Relaxed crystal structures

K2SrCdBi2 (Pmc21), relaxed in r2SCAN+rVV10:
{"group": "Pmc2_1", "cell": {"a": 5.033, "b": 10.002, "c": 8.319}, "sites": [["K", "2a", 0, 0.1631, 0], ["K", "2b", 0.5, 0.0757, 0.3155], ["Sr", "2a", 0, 0.4559, 0.3471], ["Cd", "2b", 0.5, 0.3238, 0.6922], ["Bi", "2a", 0, 0.1821, 0.59], ["Bi", "2b", 0.5, 0.3882, 0.063]]}

Na2SrCdAs2 (Pmc21), relaxed in r2SCAN+rVV10:
{"group": "Pmc2_1", "cell": {"a": 4.494, "b": 8.626, "c": 7.629}, "sites": [["Na", "2a", 0, 0.1665, 0], ["Na", "2b", 0.5, 0.0783, 0.3263], ["Sr", "2a", 0, 0.4358, 0.3712], ["Cd", "2b", 0.5, 0.3066, 0.7137], ["As", "2a", 0, 0.1521, 0.617], ["As", "2b", 0.5, 0.378, 0.0818]]}

Na2BaHgP2 (Pmc21), relaxed in r2SCAN+rVV10:
{"group": "Pmc2_1", "cell": {"a": 4.447, "b": 8.992, "c": 7.583}, "sites": [["Na", "2a", 0, 0.1485, 0], ["Na", "2b", 0.5, 0.1018, 0.332], ["Ba", "2a", 0, 0.4539, 0.3506], ["Hg", "2b", 0.5, 0.2469, 0.7379], ["P", "2a", 0, 0.1603, 0.5966], ["P", "2b", 0.5, 0.3452, 0.064]]}

Na2BaCdP2 (Pmc21), relaxed in r2SCAN+rVV10:
{"group": "Pmc2_1", "cell": {"a": 4.501, "b": 8.47, "c": 7.762}, "sites": [["Na", "2a", 0, 0.1622, 0], ["Na", "2b", 0.5, 0.0724, 0.3215], ["Ba", "2a", 0, 0.4282, 0.3675], ["Cd", "2b", 0.5, 0.2976, 0.7198], ["P", "2a", 0, 0.1497, 0.6329], ["P", "2b", 0.5, 0.3715, 0.0714]]}

Na2BaCdP2 (Pmc21), relaxed in r2SCAN+rVV10:
{"group": "Pmc2_1", "cell": {"a": 4.461, "b": 8.893, "c": 7.605}, "sites": [["Na", "2a", 0, 0.1514, 0], ["Na", "2b", 0.5, 0.095, 0.3303], ["Ba", "2a", 0, 0.444, 0.3571], ["Cd", "2b", 0.5, 0.2649, 0.7324], ["P", "2a", 0, 0.1571, 0.6083], ["P", "2b", 0.5, 0.3528, 0.0642]]}

Na2SrHgP2 (Pmc21), relaxed in r2SCAN+rVV10:
{"group": "Pmc2_1", "cell": {"a": 4.375, "b": 8.459, "c": 7.456}, "sites": [["Na", "2a", 0, 0.1671, 0], ["Na", "2b", 0.5, 0.0804, 0.3275], ["Sr", "2a", 0, 0.438, 0.3743], ["Hg", "2b", 0.5, 0.2981, 0.717], ["P", "2a", 0, 0.1513, 0.6155], ["P", "2b", 0.5, 0.3761, 0.0852]]}

Na2RaCdAs2 (Pmc21), relaxed in r2SCAN+rVV10:
{"group": "Pmc2_1", "cell": {"a": 4.597, "b": 9.321, "c": 7.885}, "sites": [["Na", "2a", 0, 0.1478, 0], ["Na", "2b", 0.5, 0.0976, 0.3315], ["Ra", "2a", 0, 0.4489, 0.3553], ["Cd", "2b", 0.5, 0.2494, 0.7404], ["As", "2a", 0, 0.1552, 0.6049], ["As", "2b", 0.5, 0.3404, 0.0646]]}

Li2SrCdP2 (Pmc21), relaxed in PBEsol:
{"group": "Pmc2_1", "cell": {"a": 4.271, "b": 7.033, "c": 7.873}, "sites": [["Li", "2a", 0, 0.2042, 0], ["Li", "2b", 0.5, 0.0553, 0.123], ["Sr", "2a", 0, 0.3326, 0.3886], ["Cd", "2b", 0.5, 0.296, 0.7585], ["P", "2a", 0, 0.0813, 0.7064], ["P", "2b", 0.5, 0.3963, 0.0804]]}

Na2RaCdSb2 (Pmc21), relaxed in PBEsol:
{"group": "Pmc2_1", "cell": {"a": 4.918, "b": 8.999, "c": 8.559}, "sites": [["Na", "2a", 0, 0.1633, 0], ["Na", "2b", 0.5, 0.0607, 0.3139], ["Ra", "2a", 0, 0.4296, 0.3653], ["Cd", "2b", 0.5, 0.3125, 0.7128], ["Sb", "2a", 0, 0.1502, 0.6409], ["Sb", "2b", 0.5, 0.3692, 0.0728]]}

Na2CaCdSb2 (Pmc21), relaxed in r2SCAN+rVV10:
{"group": "Pmc2_1", "cell": {"a": 4.656, "b": 9.09, "c": 7.795}, "sites": [["Na", "2a", 0, 0.1703, 0], ["Na", "2b", 0.5, 0.0796, 0.3194], ["Ca", "2a", 0, 0.4422, 0.3732], ["Cd", "2b", 0.5, 0.3122, 0.7124], ["Sb", "2a", 0, 0.1556, 0.6022], ["Sb", "2b", 0.5, 0.3807, 0.088]]}
